Relaxed structures: Fm-3m Al(100) on Pm-3m RbCaF3(100)

5 cells of Al(100) on 2 of RbCaF3(100), with [031] along [011]; the film is strained by −0.2% and −0.2% in the plane and +0.4% along its normal. The learned potential PET-MAD placed the film on the substrate, for up to three pairs of terminations. DFT then relaxed up to 6 Å on each side of the interface, with the rest of the substrate held and the rest of the film rigid, and the same atoms of each slab alone.

The interface (Al30Ca10F30Rb10), relaxed in r2SCAN+rVV10:
80
Lattice="4.4376 4.4376 0 -4.4376 4.4376 0 0 0 48" pbc="T T F"
F -2.22 2.223 7.439
F 2.217 2.223 7.439
Rb -0.002 4.436 7.658
Rb 4.436 4.436 7.658
Ca 2.214 2.217 9.641
Ca 2.214 6.655 9.641
F -0.004 2.214 9.674
F -2.224 4.437 9.678
F 2.213 4.437 9.678
F -0.004 6.652 9.674
F -2.218 2.222 11.873
F 2.219 2.222 11.873
Rb -0.006 4.434 11.905
Rb 4.432 4.434 11.905
Ca -2.219 2.219 14.089
F 0 2.219 14.089
Ca 2.219 2.219 14.089
F -2.219 4.438 14.089
F 2.219 4.438 14.089
F 0 6.657 14.089
Rb 0 0 16.308
F -2.219 2.219 16.308
F 2.219 2.219 16.308
Rb 0 4.438 16.308
Ca -2.219 2.219 18.527
F 0 2.219 18.527
Ca 2.219 2.219 18.527
F -2.219 4.438 18.527
F 2.219 4.438 18.527
F 0 6.657 18.527
Rb 0 0 20.745
F -2.219 2.219 20.745
F 2.219 2.219 20.745
Rb 0 4.438 20.745
Ca -2.219 2.219 22.964
F 0 2.219 22.964
Ca 2.219 2.219 22.964
F -2.219 4.438 22.964
F 2.219 4.438 22.964
F 0 6.657 22.964
Rb 0.003 0.013 25.084
Rb -0.002 4.421 25.082
F -1.904 2.212 25.186
F 1.902 2.219 25.187
F -0.001 6.655 26.852
F -2.217 4.433 27.063
F 2.213 4.433 27.073
Ca -2.132 6.654 27.341
Ca 2.131 6.65 27.34
F 0 2.198 28.244
Al 0.002 2.187 30.087
Al -2.675 3.075 30.547
Al 3.556 3.948 30.477
Al 0.889 4.865 30.477
Al -1.757 5.736 30.542
Al 1.754 3.077 32.438
Al -0.87 3.934 32.441
Al -3.559 4.877 32.441
Al 2.691 5.733 32.439
Al 0.003 6.624 32.49
Al 0.004 2.186 34.422
Al -2.659 3.084 34.423
Al 3.542 3.957 34.425
Al 0.903 4.853 34.425
Al -1.771 5.725 34.424
Al 1.779 3.073 36.385
Al -0.884 3.961 36.385
Al -3.546 4.848 36.385
Al 2.667 5.736 36.385
Al 0.004 6.623 36.385
Al 0.003 2.186 38.402
Al -2.66 3.073 38.402
Al 3.553 3.961 38.402
Al 0.89 4.848 38.402
Al -1.773 5.736 38.402
Al 1.778 3.071 40.435
Al -0.884 3.959 40.435
Al -3.547 4.846 40.435
Al 2.666 5.734 40.435
Al 0.003 6.621 40.435

The strained slab of Fm-3m Al(100) alone (Al30), relaxed in r2SCAN+rVV10:
30
Lattice="4.4376 4.4376 0 -4.4376 4.4376 0 0 0 24" pbc="T T F"
Al 0.009 2.183 7.075
Al -2.654 3.071 7.075
Al 3.559 3.958 7.075
Al 0.896 4.846 7.075
Al -1.766 5.734 7.075
Al 1.784 3.071 9.077
Al -0.879 3.958 9.077
Al -3.542 4.846 9.077
Al 2.671 5.733 9.077
Al 0.009 6.621 9.077
Al 0.009 2.183 11.049
Al -2.654 3.071 11.049
Al 3.559 3.958 11.049
Al 0.896 4.846 11.049
Al -1.767 5.734 11.049
Al 1.783 3.071 13.012
Al -0.879 3.958 13.012
Al -3.542 4.846 13.012
Al 2.671 5.734 13.012
Al 0.008 6.621 13.012
Al 0.007 2.183 15.029
Al -2.656 3.071 15.029
Al 3.557 3.958 15.029
Al 0.894 4.846 15.029
Al -1.768 5.733 15.029
Al 1.783 3.069 17.062
Al -0.88 3.957 17.062
Al -3.543 4.844 17.062
Al 2.67 5.732 17.062
Al 0.007 6.619 17.062

The interface (Al30Ca10F30Rb10), relaxed in r2SCAN+rVV10:
80
Lattice="4.4376 4.4376 0 -4.4376 4.4376 0 0 0 48" pbc="T T F"
F -0.003 2.216 7.46
Ca 2.216 2.218 7.465
F -2.227 4.437 7.455
F 2.211 4.437 7.455
F -0.003 6.654 7.46
Ca 2.216 6.655 7.465
F -2.218 2.219 9.623
Rb -0.003 4.438 9.602
Rb 4.434 4.438 9.602
F -2.218 6.656 9.623
Ca -2.219 2.219 11.845
F 0 2.219 11.845
Ca 2.219 2.219 11.845
F -2.219 4.438 11.845
F 2.219 4.438 11.845
F 0 6.657 11.845
Rb 0 0 14.064
F -2.219 2.219 14.064
F 2.219 2.219 14.064
Rb 0 4.438 14.064
Ca -2.219 2.219 16.283
F 0 2.219 16.283
Ca 2.219 2.219 16.283
F -2.219 4.438 16.283
F 2.219 4.438 16.283
F 0 6.657 16.283
Rb 0 0 18.502
F -2.219 2.219 18.502
F 2.219 2.219 18.502
Rb 0 4.438 18.502
Ca -2.219 2.219 20.721
F 0 2.219 20.721
Ca 2.219 2.219 20.721
F -2.219 4.438 20.721
F 2.219 4.438 20.721
F 0 6.657 20.721
Rb -0.003 4.447 22.907
F 2.139 6.66 22.923
Rb -0.002 8.867 22.906
F -2.131 6.67 22.961
F 0.017 2.193 24.963
Ca -2.226 2.231 25.147
F 2.148 4.428 25.131
F -2.215 4.47 25.115
Ca 2.208 2.23 25.175
F -0.027 6.706 25.248
Rb -0.053 0.085 27.135
Rb -0.052 4.393 27.136
F -1.895 2.239 27.245
F 2.143 2.226 27.67
Al 2.163 2.225 29.58
Al -0.434 3.034 30.432
Al -3.084 4.06 30.427
Al 2.978 4.82 30.43
Al 0.328 5.846 30.423
Al 0.416 1.33 32.381
Al 1.277 3.974 32.382
Al -1.38 4.907 32.379
Al 2.167 6.659 32.386
Al -0.517 7.548 32.379
Al -0.508 3.119 34.348
Al -3.168 3.984 34.349
Al 3.067 4.896 34.349
Al 2.168 2.221 34.354
Al 0.405 5.76 34.35
Al 0.393 1.333 36.303
Al 1.28 3.996 36.303
Al -1.382 4.883 36.303
Al 2.168 6.659 36.303
Al -0.495 7.546 36.303
Al 2.166 2.221 38.32
Al -0.496 3.108 38.32
Al -3.159 3.996 38.32
Al 3.054 4.883 38.32
Al 0.391 5.771 38.32
Al 0.392 1.331 40.353
Al 1.279 3.994 40.353
Al -1.383 4.881 40.353
Al 2.167 6.656 40.353
Al -0.496 7.544 40.353
